Relaxed surfaces of ZnAlSP (Pmn21)

Miller indices refer to the conventional cell with roughly a = 3.8 Å, b = 7.7 Å, c = 5.4 Å. A slab's termination, or an adsorbate's site, needn't be the most stable one. Unless it was free, the lattice is the bulk crystal's, which may come from another functional.

A (010) slab (4 Al, 4 P, 4 S and 4 Zn atoms), relaxed in r2SCAN:
16
Lattice="3.8459 0 0 0 5.4355 0 0 0 27.3697" pbc="T T F"
S 0 1.28 6.895
Zn 1.923 2.424 7.438
Al 0 0.084 8.846
P 1.923 4.181 8.904
P 0 1.445 10.794
Al 1.923 2.798 10.822
Zn 0 0.032 12.641
S 1.923 4.063 12.75
S 0 1.345 14.62
Zn 1.923 2.75 14.729
Al 0 0.08 16.548
P 1.923 4.162 16.575
P 0 1.464 18.466
Al 1.923 2.802 18.524
Zn 0 5.141 19.932
S 1.923 3.998 20.474
